Relaxed structures from a DFT study of interstitial H in amorphous In-Ga-Zn oxide (In:Ga:Zn = 1:3:2)

They can include metastable forms and reference structures, such as a clean host or a free molecule. Learned potentials proposed many of the starting structures, and made any amorphous part.

A periodic cell (Ga36HIn12O96Zn24, charge +1), relaxed in r2SCAN:
169
Lattice="12.808 0 0 0 12.808 0 0 0 12.808" pbc="T T T"
Ga 4.903 7.839 0.003
Zn 3.226 10.585 0
O 0.49 2.824 0.175
O 1.553 9.722 0.205
Ga 1.865 7.909 0.268
Ga 4.844 4.76 0.361
O 10.527 1.636 0.553
O 7.823 12.57 0.572
O 9.978 4.541 0.794
O 10.348 7.814 0.789
O 4.775 9.525 0.794
In 1.664 1.016 0.873
O 7.865 2.312 0.888
Ga 8.09 10.825 0.875
O 5.122 0.353 1.146
O 5.122 6.42 1.198
O 12.095 10.716 1.431
O 2.661 11.997 1.419
In 10.907 12.475 1.523
Ga 6.827 0.922 1.577
O 5.464 3.527 1.595
O 7.947 7.073 1.64
Ga 10.02 2.945 1.78
Zn 9.619 6.144 1.821
Ga 0.486 3.596 1.93
O 2.479 7.712 2.004
O 2.128 2.671 2.141
O 9.493 10.899 2.106
O 0.137 0.326 2.237
Zn 0.963 11.277 2.242
In 10.874 9.241 2.27
O 7.062 10.293 2.307
Ga 6.436 6.69 2.526
Ga 4.095 12.42 2.507
O 0.749 5.259 2.589
Ga 5.366 9.591 2.606
O 11.694 3.088 2.816
O 12.459 8.073 2.835
In 3.951 3.052 2.985
Zn 7.021 3.479 2.999
Zn 2.506 6.009 3.055
O 10.258 0.687 3.252
O 8.92 3.01 3.322
Ga 1.404 8.491 3.281
O 6.971 0.895 3.404
O 5.734 8.044 3.51
O 4.504 10.946 3.487
O 3.819 0.991 3.727
O 3.951 5.014 3.718
O 10.099 5.83 3.68
Ga 8.311 10.42 3.741
O 6.963 5.43 3.832
O 1.415 10.22 3.775
In 12.273 6.332 3.933
O 9.61 9.094 3.934
In 12.2 1.136 4.042
Ga 8.68 1.053 4.116
O 5.602 3.06 4.431
Zn 10.563 3.787 4.479
O 1.624 7.161 4.565
Ga 8.561 5.751 4.849
O 1.122 1.932 4.944
O 8.718 11.951 4.92
Zn 5.527 1.197 5.029
O 12.136 11.983 4.968
Ga 5.243 4.84 5.104
Ga 2.62 1.012 5.245
O 7.129 9.949 5.167
O 12.312 4.816 5.393
Ga 0.818 11.015 5.355
O 4.159 8.843 5.53
O 11.484 7.584 5.619
Zn 6.079 8.357 5.553
Ga 9.84 8.411 5.604
O 2.353 12.026 5.551
O 11.318 2.277 5.675
In 4.102 10.839 5.686
O 8.434 1.596 5.912
O 9.301 4.436 5.9
O 8.386 7.286 5.901
Zn 10.518 11.612 5.884
O 5.662 12.312 5.993
H 12.042 5.365 6.142
In 2.93 7.306 6.242
Ga 7.293 11.499 6.15
Zn 0.302 3.154 6.25
O 6.602 4.727 6.407
O 3.922 1.458 6.455
O 4.255 5.703 6.464
Zn 7.744 3.266 6.606
O 0.621 9.855 6.737
O 9.97 9.916 6.693
Ga 10.059 1.652 6.847
Ga 12.591 8.214 6.907
O 1.821 3.716 7.291
O 1.062 6.974 7.356
O 10.574 0.042 7.511
O 6.378 7.902 7.488
Zn 10.272 4.697 7.629
Ga 4.054 0.219 7.831
Ga 8.062 7.136 7.905
O 3.773 11.215 7.865
O 7.694 11.319 7.94
O 9.884 6.485 8.035
O 3.369 8.116 8.129
O 9.621 2.891 8.153
O 12.082 4.139 8.159
In 5.487 5.011 8.152
Zn 0.982 5.217 8.155
Ga 9.144 10.253 8.307
O 11.911 8.659 8.578
Ga 2.49 2.771 8.663
O 6.889 3.059 8.665
Zn 0.282 10.281 8.738
O 2.588 0.937 8.786
Ga 5.048 7.958 8.76
O 7.345 5.837 9.037
O 5.375 0.57 9.054
O 4.164 3.497 9.104
O 8.857 8.593 9.077
Zn 1.782 7.797 9.209
Ga 10.535 7.664 9.273
Ga 11.159 12.707 9.267
O 0.062 12.051 9.378
Ga 8.454 2.545 9.509
Ga 3.472 10.316 9.476
Zn 7.017 12.351 9.482
Ga 5.486 2.315 9.617
O 10.072 11.165 9.636
Ga 12.14 3.165 9.716
O 4.932 6.346 9.754
O 1.785 9.628 9.767
O 1.55 5.978 9.92
O 5.031 9.411 9.873
O 8.455 0.788 10.047
O 1.181 2.904 10.074
O 11.373 1.527 10.197
In 1.685 0.13 10.48
Zn 3.327 5.908 10.805
Ga 6.88 6.173 10.802
O 11.139 6.901 10.795
O 3.342 11.547 11.022
O 11.52 4.279 11.074
Zn 0.004 5.75 11.058
O 8.794 3.247 11.186
Zn 6.428 9.786 11.163
O 6.362 11.66 11.185
O 5.87 1.969 11.368
Ga 10.017 10.589 11.396
O 8.634 6.162 11.551
O 11.563 9.625 11.576
Ga 9.818 4.748 11.742
O 6.462 7.858 11.747
In 4.831 0.199 11.77
Zn 2.136 3.19 11.807
O 6.097 4.834 11.806
O 2.903 1.322 11.915
O 3.313 7.558 11.963
In 8.922 1.003 12.073
Zn 12.014 1.602 12.092
O 8.483 9.781 12.18
O 0.433 12.757 12.183
Zn 7.033 3.271 12.281
O 3.241 4.642 12.304
Ga 11.598 7.92 12.255
O 10.301 12.155 12.255
Zn 0.085 10.813 12.368
O 0.362 7.02 12.544
Zn 8.398 7.758 12.697

A periodic cell (Ga36HIn12O96Zn24, charge +1), relaxed in HSE06:
169
Lattice="12.808 0 0 0 12.808 0 0 0 12.808" pbc="T T T"
Ga 4.905 7.833 0.016
Zn 3.222 10.584 0.003
O 0.487 2.814 0.185
O 1.554 9.72 0.204
Ga 1.858 7.911 0.275
Ga 4.854 4.764 0.367
O 10.52 1.629 0.563
O 7.804 12.539 0.577
O 7.833 2.274 0.834
O 9.98 4.539 0.796
O 10.351 7.823 0.8
O 4.778 9.519 0.799
In 1.649 1.01 0.874
Ga 8.105 10.81 0.892
O 5.116 0.343 1.137
O 5.135 6.419 1.207
O 12.089 10.715 1.448
O 2.65 12.004 1.421
In 10.905 12.469 1.539
Ga 6.818 0.905 1.568
O 5.459 3.528 1.599
O 7.947 7.07 1.646
Ga 10.05 2.952 1.78
Zn 9.619 6.143 1.824
Ga 0.492 3.586 1.938
O 2.454 7.703 2.01
O 2.131 2.662 2.135
O 9.502 10.891 2.117
O 0.127 0.327 2.237
In 10.878 9.238 2.277
O 7.079 10.273 2.318
Zn 0.959 11.281 2.25
Ga 6.442 6.691 2.538
Ga 4.088 12.416 2.497
O 0.733 5.247 2.604
Ga 5.375 9.594 2.606
O 11.701 3.08 2.817
O 12.443 8.065 2.863
In 3.95 3.047 2.971
Zn 7.013 3.474 3.017
Zn 2.488 6.004 3.072
O 10.263 0.676 3.263
O 8.922 3.001 3.293
Ga 1.388 8.481 3.287
O 6.979 0.913 3.39
O 5.733 8.046 3.508
O 4.509 10.949 3.474
O 3.813 0.988 3.71
O 3.93 4.989 3.723
O 10.099 5.817 3.687
O 6.969 5.431 3.841
O 1.394 10.208 3.773
Ga 8.32 10.41 3.752
In 12.262 6.324 3.938
O 9.628 9.098 3.943
In 12.197 1.129 4.043
Ga 8.681 1.054 4.11
O 5.581 3.052 4.423
Zn 10.546 3.776 4.486
O 1.627 7.166 4.573
O 1.121 1.913 4.93
Ga 8.564 5.75 4.856
O 8.713 11.948 4.916
Zn 5.515 1.184 5.017
O 12.143 11.989 4.973
Ga 5.216 4.82 5.108
Ga 2.616 0.994 5.223
O 7.155 9.936 5.181
Ga 0.815 11.01 5.349
O 12.31 4.819 5.394
O 4.156 8.866 5.53
O 2.353 12.012 5.531
O 11.481 7.574 5.632
Zn 6.069 8.37 5.557
Ga 9.846 8.413 5.61
O 11.327 2.278 5.667
In 4.104 10.852 5.681
O 8.454 1.606 5.9
O 9.284 4.431 5.908
O 8.405 7.279 5.911
Zn 10.519 11.617 5.881
O 5.671 12.29 5.961
H 12.068 5.366 6.148
Zn 0.327 3.16 6.221
In 2.935 7.327 6.235
Ga 7.301 11.491 6.15
O 3.906 1.428 6.438
O 6.555 4.688 6.417
O 4.248 5.73 6.449
Zn 7.744 3.262 6.655
O 0.608 9.856 6.726
O 9.981 9.92 6.693
Ga 10.069 1.657 6.838
Ga 12.596 8.212 6.904
O 1.819 3.713 7.298
O 1.075 6.981 7.346
O 10.589 0.053 7.509
O 6.375 7.898 7.489
Zn 10.278 4.696 7.63
Ga 4.034 0.225 7.834
Ga 8.059 7.145 7.914
O 3.76 11.227 7.86
O 7.716 11.329 7.935
In 5.462 5.043 8.141
O 9.864 6.473 8.062
O 3.376 8.136 8.111
O 9.645 2.877 8.159
O 12.086 4.16 8.174
Zn 0.987 5.225 8.158
Ga 9.164 10.267 8.306
O 11.915 8.654 8.569
Ga 2.495 2.785 8.672
O 6.939 3.047 8.667
Zn 0.296 10.283 8.725
O 2.602 0.956 8.822
Ga 5.044 7.961 8.757
O 5.406 0.583 8.981
O 7.312 5.86 9.041
O 4.19 3.494 9.053
O 8.87 8.607 9.062
Zn 1.792 7.805 9.188
Ga 10.537 7.668 9.264
Ga 11.187 12.716 9.256
O 0.084 12.058 9.368
Ga 8.49 2.529 9.521
Ga 3.477 10.322 9.467
Zn 7.019 12.363 9.477
Ga 5.506 2.312 9.563
O 10.089 11.179 9.64
Ga 12.156 3.184 9.724
O 4.901 6.351 9.738
O 1.796 9.635 9.754
O 1.544 5.999 9.921
O 5.029 9.415 9.861
O 8.457 0.788 10.089
O 1.199 2.953 10.076
O 11.409 1.533 10.186
In 1.693 0.115 10.49
Zn 3.315 5.915 10.821
Ga 6.888 6.174 10.812
O 11.136 6.928 10.793
O 3.345 11.553 11.019
O 11.516 4.296 11.072
Zn 12.802 5.778 11.055
O 8.798 3.255 11.184
Zn 6.415 9.796 11.161
O 6.329 11.672 11.167
O 5.824 1.973 11.324
Ga 10.014 10.604 11.399
O 8.639 6.162 11.555
O 11.548 9.635 11.592
Ga 9.816 4.743 11.748
O 6.454 7.857 11.748
In 4.822 0.211 11.771
Zn 2.141 3.179 11.825
O 6.102 4.846 11.816
O 2.888 1.306 11.929
O 3.313 7.554 11.988
In 8.907 0.988 12.107
Zn 12.006 1.589 12.097
Zn 7.014 3.25 12.232
O 8.483 9.788 12.183
O 0.434 12.752 12.178
O 3.257 4.633 12.308
Ga 11.587 7.93 12.258
O 10.289 12.153 12.284
Zn 0.077 10.808 12.386
O 0.35 7.038 12.55
Zn 8.394 7.756 12.703

A periodic cell (Ga36HIn12O96Zn24, charge -1), relaxed in r2SCAN:
169
Lattice="12.808 0 0 0 12.808 0 0 0 12.808" pbc="T T T"
Ga 4.906 7.82 0.04
Zn 3.256 10.532 0.014
O 0.556 2.866 0.212
Ga 1.828 7.823 0.234
O 10.49 1.56 0.317
O 1.589 9.66 0.255
Ga 4.804 4.72 0.38
O 7.866 12.738 0.504
In 1.597 0.975 0.796
O 9.986 4.331 0.838
O 10.399 7.722 0.812
O 4.832 9.522 0.803
Ga 8.3 10.985 0.793
O 5.108 6.392 1.231
O 5.232 0.336 1.26
O 7.803 2.495 1.279
In 10.998 12.419 1.322
O 12.115 10.58 1.389
O 2.719 12.004 1.408
O 5.337 3.518 1.658
O 8.013 6.932 1.71
Ga 6.958 0.875 1.756
Ga 9.854 2.643 1.825
Zn 9.724 5.997 1.758
Ga 0.51 3.551 2
O 2.418 7.609 1.979
O 9.598 10.892 2.148
Zn 1.029 11.13 2.093
O 0.137 0.202 2.152
O 2.098 2.548 2.24
In 10.904 9.151 2.317
O 7.163 10.509 2.266
Ga 6.442 6.672 2.529
Ga 4.102 12.448 2.548
Ga 5.529 9.702 2.572
O 0.787 5.176 2.74
O 10.027 0.843 2.778
O 11.722 2.959 2.762
Zn 7.017 3.414 3.006
O 12.424 7.95 3.021
In 3.912 3.057 3.088
Zn 2.537 5.973 3.089
Ga 1.381 8.399 3.282
O 5.866 8.128 3.448
O 8.936 3.131 3.532
O 4.565 10.968 3.503
O 7.089 0.964 3.591
O 10.18 5.825 3.632
O 1.46 10.149 3.703
Ga 8.438 10.537 3.715
O 3.841 1.005 3.804
O 3.969 5.015 3.822
In 12.166 1.052 3.872
O 6.908 5.403 3.863
O 9.725 9.193 4.06
In 12.336 6.194 4.165
Ga 8.891 1.215 4.3
Zn 10.64 3.745 4.458
O 5.651 3.11 4.6
O 1.723 7.138 4.613
Ga 8.637 5.696 4.668
O 12.121 11.893 4.811
O 0.981 1.786 5.043
O 8.854 12.069 4.955
Zn 5.581 1.218 5.096
O 10.697 1.787 5.132
O 7.234 10.06 5.128
Ga 5.339 4.901 5.159
Ga 0.829 10.978 5.248
Ga 2.57 0.974 5.277
O 12.091 4.642 5.542
Zn 6.277 8.407 5.5
O 2.376 11.962 5.501
O 8.27 7.258 5.647
O 4.335 8.855 5.562
Ga 9.783 8.371 5.707
In 4.197 10.862 5.698
O 11.414 7.449 5.786
Zn 10.604 11.535 5.901
O 9.353 4.58 5.985
O 5.73 12.337 6.033
Ga 7.4 11.588 6.15
O 8.416 1.664 6.268
Zn 0.249 3.102 6.284
In 3.071 7.355 6.263
O 3.864 1.43 6.49
O 4.298 5.642 6.549
Zn 7.828 3.412 6.565
O 6.77 4.986 6.584
O 0.534 9.889 6.679
O 9.961 9.876 6.796
Ga 10.234 1.619 6.896
Ga 12.613 8.213 6.927
Zn 10.866 5.339 7.073
O 1.765 3.723 7.31
O 1.207 7.097 7.318
Ga 7.833 6.571 7.532
O 6.47 7.851 7.485
O 10.582 12.736 7.492
O 11.666 2.524 7.637
Ga 3.964 0.247 7.902
O 9.672 6.827 7.873
O 3.792 11.229 7.872
O 7.696 11.305 7.951
Zn 1.053 5.321 8.053
O 3.491 8.2 8.163
In 5.406 4.884 8.289
H 9.362 3.234 8.428
Ga 9.242 10.42 8.402
O 12.013 4.992 8.636
O 11.973 8.594 8.62
Ga 2.335 2.773 8.729
Zn 0.299 10.258 8.727
O 2.487 0.942 8.824
O 6.643 3.089 8.758
Ga 5.17 7.93 8.789
O 7.335 5.715 9.124
O 5.249 0.565 9.17
Zn 1.864 7.828 9.217
Ga 11.296 12.79 9.218
O 4.003 3.471 9.261
Ga 10.45 7.731 9.279
O 0.151 12.051 9.295
Ga 11.955 3.207 9.371
Zn 6.926 12.355 9.424
Ga 8.319 2.705 9.475
Ga 3.572 10.268 9.465
O 9.197 9.064 9.715
O 10.122 11.417 9.701
Ga 5.338 2.293 9.795
O 4.932 6.331 9.785
O 1.843 9.666 9.756
O 8.294 0.898 9.858
O 1.618 6.025 9.874
O 5.167 9.412 9.875
O 0.994 2.993 10.041
O 11.228 1.548 10.21
In 1.707 0.014 10.531
Zn 12.645 5.694 10.638
Zn 3.305 5.907 10.833
O 11.022 6.82 10.751
Ga 6.883 6.09 10.88
O 11.396 4.106 11.082
O 3.432 11.494 11.058
Zn 6.548 9.748 11.22
Ga 9.921 10.265 11.183
O 6.446 11.65 11.186
O 8.662 3.155 11.254
O 5.8 1.942 11.516
O 11.566 9.492 11.518
In 9.089 0.782 11.744
Zn 2.098 3.196 11.733
O 8.603 6.073 11.675
Ga 9.731 4.623 11.813
O 6.449 7.766 11.788
In 4.899 0.117 11.888
O 2.875 1.317 11.891
O 6.09 4.729 11.861
Zn 11.828 2.357 11.992
O 3.329 7.567 11.974
Ga 11.589 7.787 12.213
O 0.481 12.546 12.19
O 3.205 4.633 12.314
O 8.388 9.667 12.278
Zn 0.074 10.654 12.301
O 10.02 11.763 12.335
Zn 7.033 3.143 12.447
O 0.375 6.932 12.405
Zn 8.379 7.71 12.79

A periodic cell (Ga36HIn12O96Zn24, charge -1), relaxed in HSE06:
169
Lattice="12.808 0 0 0 12.808 0 0 0 12.808" pbc="T T T"
Ga 4.907 7.816 0.049
Zn 3.248 10.533 0.019
O 0.546 2.858 0.22
Ga 1.823 7.821 0.245
O 10.479 1.552 0.314
O 1.589 9.655 0.262
Ga 4.805 4.728 0.383
O 7.855 12.711 0.514
In 1.58 0.969 0.796
O 9.974 4.324 0.845
O 10.402 7.723 0.823
O 4.83 9.516 0.809
Ga 8.301 10.965 0.804
O 5.117 6.393 1.236
O 5.232 0.327 1.252
O 7.787 2.477 1.27
In 10.986 12.409 1.335
O 12.105 10.58 1.402
O 2.711 12.012 1.412
O 5.323 3.517 1.654
O 8.005 6.931 1.709
Ga 6.955 0.863 1.757
Ga 9.85 2.633 1.826
Zn 9.712 5.992 1.768
Ga 0.503 3.541 2.006
O 2.393 7.594 1.988
O 0.12 0.203 2.147
O 9.598 10.877 2.149
Zn 1.024 11.131 2.096
O 2.094 2.546 2.232
In 10.909 9.146 2.318
O 7.17 10.49 2.275
Ga 6.444 6.675 2.538
Ga 4.098 12.447 2.54
Ga 5.528 9.701 2.573
O 10.019 0.835 2.77
O 11.718 2.943 2.759
O 0.762 5.163 2.755
Zn 7.011 3.397 3.012
O 12.411 7.944 3.045
In 3.906 3.053 3.074
Zn 2.512 5.96 3.111
Ga 1.369 8.387 3.292
O 5.861 8.129 3.449
O 8.932 3.116 3.522
O 4.567 10.972 3.493
O 7.09 0.966 3.587
O 10.163 5.812 3.643
O 1.438 10.137 3.699
Ga 8.444 10.527 3.72
O 3.831 1.007 3.787
O 3.952 4.991 3.822
In 12.169 1.05 3.868
O 6.905 5.405 3.869
O 9.736 9.192 4.057
In 12.313 6.188 4.166
Ga 8.891 1.215 4.299
Zn 10.629 3.737 4.458
O 5.638 3.104 4.59
O 1.728 7.14 4.621
Ga 8.626 5.69 4.69
O 12.13 11.904 4.814
O 0.981 1.78 5.032
O 8.85 12.065 4.95
Zn 5.57 1.207 5.083
O 10.699 1.773 5.118
O 7.255 10.049 5.137
Ga 5.331 4.887 5.153
Ga 0.827 10.975 5.239
Ga 2.564 0.962 5.258
O 12.082 4.643 5.534
Zn 6.264 8.421 5.508
O 2.377 11.952 5.482
O 4.324 8.873 5.563
O 8.288 7.255 5.661
Ga 9.79 8.378 5.704
In 4.193 10.871 5.694
O 11.414 7.452 5.794
Zn 10.605 11.547 5.898
O 9.346 4.571 5.993
O 5.735 12.316 6.009
Ga 7.404 11.581 6.148
O 8.437 1.67 6.266
Zn 0.262 3.11 6.274
In 3.079 7.358 6.257
O 3.852 1.405 6.472
O 4.307 5.654 6.533
Zn 7.837 3.412 6.623
O 6.764 4.985 6.587
O 0.528 9.892 6.667
O 9.968 9.882 6.793
Ga 10.249 1.618 6.885
Ga 12.618 8.215 6.925
Zn 10.86 5.334 7.078
O 1.764 3.73 7.317
O 1.213 7.103 7.307
Ga 7.835 6.587 7.54
O 6.465 7.852 7.485
O 10.599 12.743 7.495
O 11.671 2.531 7.623
Ga 3.954 0.253 7.9
O 9.669 6.825 7.892
O 3.787 11.24 7.87
O 7.72 11.32 7.946
Zn 1.056 5.332 8.062
O 3.497 8.197 8.143
In 5.41 4.902 8.28
H 9.386 3.207 8.439
Ga 9.267 10.443 8.398
O 12.016 4.986 8.635
O 11.981 8.607 8.611
Ga 2.347 2.789 8.733
Zn 0.328 10.275 8.702
O 6.685 3.102 8.757
Ga 5.164 7.927 8.785
O 2.508 0.96 8.853
O 5.278 0.581 9.113
O 7.315 5.742 9.127
O 4.035 3.467 9.214
Zn 1.872 7.839 9.194
Ga 11.32 12.799 9.216
Ga 10.459 7.751 9.274
O 0.175 12.066 9.291
Ga 11.974 3.208 9.362
Zn 6.931 12.36 9.423
Ga 8.341 2.687 9.498
Ga 3.582 10.285 9.463
O 9.216 9.089 9.706
O 1.862 9.677 9.739
O 10.149 11.427 9.703
Ga 5.361 2.292 9.755
O 4.912 6.33 9.768
O 8.303 0.89 9.902
O 1.611 6.049 9.877
O 5.163 9.411 9.864
O 1.012 3.027 10.039
O 11.27 1.562 10.191
In 1.718 0.015 10.539
Zn 12.634 5.702 10.633
O 11.027 6.843 10.744
Zn 3.295 5.918 10.838
Ga 6.891 6.09 10.889
O 11.385 4.113 11.079
O 3.439 11.507 11.061
Zn 6.539 9.755 11.214
Ga 9.925 10.274 11.181
O 6.417 11.658 11.179
O 8.658 3.158 11.266
O 5.783 1.941 11.484
O 11.555 9.495 11.539
O 8.611 6.073 11.674
In 9.069 0.762 11.782
Zn 2.095 3.19 11.754
Ga 9.726 4.615 11.824
O 6.441 7.763 11.786
In 4.894 0.13 11.892
O 2.865 1.31 11.909
O 6.096 4.741 11.874
Zn 11.811 2.369 11.991
O 3.328 7.563 11.997
Ga 11.582 7.788 12.217
O 0.499 12.534 12.187
O 3.218 4.628 12.306
O 8.384 9.671 12.272
Zn 0.071 10.648 12.315
O 10.016 11.761 12.346
Zn 7.016 3.133 12.437
O 0.366 6.942 12.419
Zn 8.377 7.708 12.791

A periodic cell (Ga36In12O96Zn24), relaxed in r2SCAN:
168
Lattice="12.808 0 0 0 12.808 0 0 0 12.808" pbc="T T T"
Ga 4.905 7.877 0.03
O 0.577 2.896 0.241
Ga 1.825 7.864 0.247
O 1.603 9.706 0.273
O 10.526 1.583 0.377
Ga 4.714 4.832 0.357
O 7.923 12.787 0.474
In 1.618 1.007 0.811
O 10.378 7.747 0.834
O 4.85 9.576 0.787
Ga 8.316 11.027 0.8
O 9.955 4.356 0.89
O 5.266 0.398 1.236
O 5.083 6.456 1.232
O 7.781 2.52 1.393
O 12.131 10.591 1.415
O 2.743 12.046 1.389
In 11.02 12.426 1.367
O 5.298 3.536 1.517
O 7.989 6.94 1.693
Ga 7.014 0.845 1.785
Zn 9.703 6.031 1.812
Ga 9.878 2.662 1.875
Ga 0.502 3.561 2.045
O 2.394 7.618 1.991
Zn 1.062 11.139 2.095
O 0.161 0.22 2.175
O 9.599 10.916 2.167
O 2.093 2.563 2.271
In 10.897 9.176 2.338
O 7.157 10.586 2.268
Ga 6.43 6.693 2.533
Ga 4.127 12.482 2.522
Ga 5.539 9.734 2.561
O 10.03 0.845 2.814
O 11.711 2.967 2.799
O 0.757 5.183 2.791
In 3.946 3.07 3.024
O 12.395 7.957 3.048
Zn 7.048 3.414 3.085
Zn 2.508 5.983 3.112
Ga 1.354 8.405 3.293
O 5.88 8.165 3.443
O 4.568 11.001 3.484
O 7.093 0.929 3.624
O 8.948 3.115 3.601
O 10.136 5.822 3.69
O 1.47 10.155 3.714
Ga 8.423 10.566 3.728
O 3.835 1.029 3.782
O 3.987 5.029 3.758
In 12.134 1.047 3.891
O 6.894 5.41 3.86
O 9.688 9.204 4.066
In 12.301 6.206 4.204
Ga 8.888 1.203 4.332
Zn 10.598 3.748 4.529
O 5.638 3.113 4.558
O 1.698 7.144 4.625
Ga 8.596 5.687 4.729
O 12.095 11.881 4.796
O 8.845 12.084 4.995
Zn 5.551 1.217 5.083
O 0.916 1.79 5.089
Ga 5.296 4.91 5.142
O 7.205 10.088 5.13
Ga 2.536 1.014 5.237
O 10.673 1.772 5.191
Ga 0.818 10.996 5.243
Zn 6.266 8.425 5.505
O 2.359 11.999 5.481
O 12.018 4.66 5.594
O 4.324 8.863 5.562
O 8.24 7.267 5.684
Ga 9.754 8.384 5.71
In 4.165 10.869 5.657
O 11.386 7.477 5.8
Zn 10.605 11.516 5.913
O 9.268 4.574 6.079
O 5.686 12.351 6.057
Ga 7.366 11.606 6.164
O 8.354 1.665 6.347
Zn 0.107 3.08 6.311
In 3.035 7.39 6.27
O 3.826 1.465 6.464
O 4.215 5.641 6.519
Zn 7.723 3.398 6.642
O 6.685 4.985 6.565
O 0.51 9.927 6.689
O 9.94 9.878 6.812
Ga 10.145 1.567 6.936
Ga 12.574 8.256 6.938
Zn 10.81 5.327 7.136
O 1.614 3.728 7.31
O 1.169 7.136 7.322
O 6.443 7.855 7.501
O 10.611 12.713 7.511
Ga 7.823 6.595 7.563
O 11.417 2.634 7.725
Ga 3.917 0.228 7.826
O 3.721 11.224 7.846
O 9.655 6.839 7.915
Zn 0.985 5.366 8.04
O 7.68 11.309 7.96
O 3.464 8.213 8.175
In 5.333 4.972 8.261
Ga 9.232 10.432 8.418
O 11.961 8.629 8.642
Ga 2.194 2.795 8.718
O 6.518 3.088 8.691
O 11.974 5.023 8.701
Zn 0.304 10.296 8.728
O 2.518 0.993 8.846
Ga 5.148 7.987 8.799
O 5.208 0.559 9.106
O 7.298 5.686 9.116
O 3.844 3.578 9.228
Zn 1.819 7.867 9.215
Ga 11.295 12.789 9.246
Ga 10.447 7.754 9.307
O 0.164 12.093 9.306
Ga 11.858 3.243 9.444
Zn 6.897 12.336 9.417
Ga 3.55 10.309 9.473
Ga 5.042 2.29 9.638
O 9.189 9.082 9.735
O 10.096 11.44 9.729
O 8.312 0.872 9.846
O 4.917 6.38 9.795
O 1.829 9.698 9.778
O 1.578 6.053 9.862
O 5.161 9.475 9.87
Ga 7.595 2.516 10.039
O 0.902 2.952 10.077
O 11.159 1.515 10.297
In 1.726 0.047 10.54
Zn 12.614 5.739 10.652
Zn 3.261 5.987 10.809
O 10.997 6.848 10.79
Ga 6.851 6.118 10.871
O 3.442 11.55 11.048
O 11.334 4.113 11.128
O 5.98 2.03 11.247
Zn 6.535 9.793 11.236
Ga 9.927 10.269 11.2
O 6.418 11.702 11.192
O 8.592 3.143 11.409
O 11.578 9.512 11.534
In 9.264 0.775 11.699
Zn 2.067 3.244 11.732
O 8.568 6.085 11.671
O 6.444 7.804 11.773
In 4.929 0.203 11.874
O 2.961 1.386 11.883
Ga 9.68 4.639 11.87
O 6.041 4.77 11.862
Zn 11.846 2.392 12.047
O 3.323 7.622 11.975
Ga 11.585 7.813 12.247
O 0.521 12.588 12.203
O 3.132 4.71 12.284
O 8.377 9.709 12.284
Zn 0.074 10.689 12.319
O 0.375 6.964 12.418
O 10.091 11.763 12.359
Zn 6.902 3.253 12.69
Zn 8.37 7.732 12.786
Zn 3.265 10.577 12.8
